Relaxed structures: Zr5Si3 on BP(110)

The contact is strained to fit the semiconductor's face, in one or more orientations, and the learned potential PET-MAD chose the terminations. DFT then relaxed each cell, with the semiconductor's middle held.

A periodic cell with two interfaces (B42P42Si16Zr28), relaxed in r2SCAN:
128
Lattice="3.2046 4.532 0 -6.4092 4.532 0 1.591 -0.0094 41.8272" pbc="T T T"
B -1.602 2.266 0.801
B 1.602 2.266 0.801
P -3.205 3.399 0.801
P 0 3.399 0.801
B -1.602 6.798 0.801
P -3.205 7.931 0.801
B -3.205 4.532 2.403
B 0 4.532 2.403
B 3.205 4.532 2.403
P -4.807 5.665 2.403
P -1.602 5.665 2.403
P 1.602 5.665 2.403
B -1.602 2.266 4.006
B 1.602 2.266 4.006
P -3.205 3.399 4.006
P 0 3.399 4.006
B -1.602 6.798 4.006
P -3.205 7.931 4.006
B -3.21 4.532 5.618
B -0.003 4.529 5.601
B 3.208 4.533 5.615
P -4.803 5.673 5.617
P -1.605 5.663 5.612
P 1.601 5.659 5.595
B -1.607 2.279 7.162
B 1.616 2.293 7.21
P -3.215 3.402 7.248
P -0.003 3.409 7.221
B -1.614 6.804 7.202
P -3.192 7.953 7.249
B -0.033 4.515 8.826
P 1.592 5.69 8.787
B -3.209 4.501 8.867
B 3.231 4.552 8.864
P -4.797 5.726 8.871
P -1.607 5.706 8.879
Zr -1.567 3.172 10.579
Zr 1.572 3.949 10.674
Zr -1.636 8.055 10.864
Zr -3.235 5.79 11.066
Si 0.385 1.422 11.728
Si -0.441 5.676 11.742
Si -2.822 3.761 13.026
Si 2.777 3.308 13.071
Zr -0.037 3.541 13.506
Zr 1.583 5.804 13.57
Zr -4.823 5.231 14.109
Zr -1.637 6.375 14.133
Si -0.12 1.932 15.83
Zr -2.449 3.549 15.813
Zr 2.402 3.524 15.818
Si 0.08 5.139 15.827
Zr -4.844 5.241 17.589
Zr -1.609 6.347 17.597
Zr -0.021 3.53 18.138
Zr 1.583 5.794 18.126
Si 2.737 3.283 18.546
Si -2.778 3.773 18.546
Si 0.426 1.507 20.072
Si -0.468 5.549 20.072
Zr -3.226 5.794 20.48
Zr -1.623 8.059 20.492
Zr -1.64 2.974 21.029
Zr 1.595 4.08 21.021
Zr 0.755 1.28 22.805
Si -3.325 4.195 22.788
Zr -0.804 5.787 22.8
Si -3.126 7.402 22.791
Zr -1.619 2.961 24.509
Zr 1.566 4.104 24.486
Zr -1.623 8.065 25.048
Zr -3.243 5.802 25.112
Si -0.429 5.569 25.547
Si 0.381 1.49 25.593
Si 2.763 3.404 26.877
Si -2.822 3.682 26.89
Zr -0.032 3.517 27.551
Zr 1.566 5.782 27.755
Zr -1.635 6.207 27.945
Zr 1.636 0.898 28.041
P 1.594 3.429 29.738
P -1.596 3.45 29.746
B -0.008 2.225 29.751
B -3.241 6.772 29.794
B 0.023 6.808 29.756
P -1.616 7.947 29.834
P -0.015 1.123 31.37
B -1.594 4.55 31.407
B 1.586 4.525 31.416
P -3.212 5.664 31.399
P 0.009 5.676 31.37
B -4.815 4.533 31.461
B -0.01 2.256 32.998
P -1.603 3.4 33
P 1.596 3.386 33.007
B -3.213 6.782 33.022
B -0.001 6.793 33.001
P -1.61 7.916 33.032
P -0.009 1.121 34.607
B -4.816 4.52 34.627
B -1.608 4.524 34.613
B 1.592 4.519 34.614
P -3.214 5.654 34.621
P -0.004 5.658 34.607
B -0.01 2.256 36.214
P -1.61 3.391 36.216
P 1.594 3.391 36.218
B -3.214 6.787 36.222
B -0.009 6.787 36.215
P -1.612 7.922 36.224
P -0.011 1.124 37.821
B -4.818 4.523 37.821
B -1.614 4.523 37.821
B 1.591 4.523 37.821
P -3.216 5.656 37.821
P -0.011 5.656 37.821
B -0.011 2.257 39.424
P -1.614 3.39 39.424
P 1.591 3.39 39.424
B -3.216 6.789 39.424
B -0.011 6.789 39.424
P -1.614 7.922 39.424
P -0.011 1.124 41.026
B -4.818 4.523 41.026
B -1.614 4.523 41.026
B 1.591 4.523 41.026
P -3.216 5.656 41.026
P -0.011 5.656 41.026
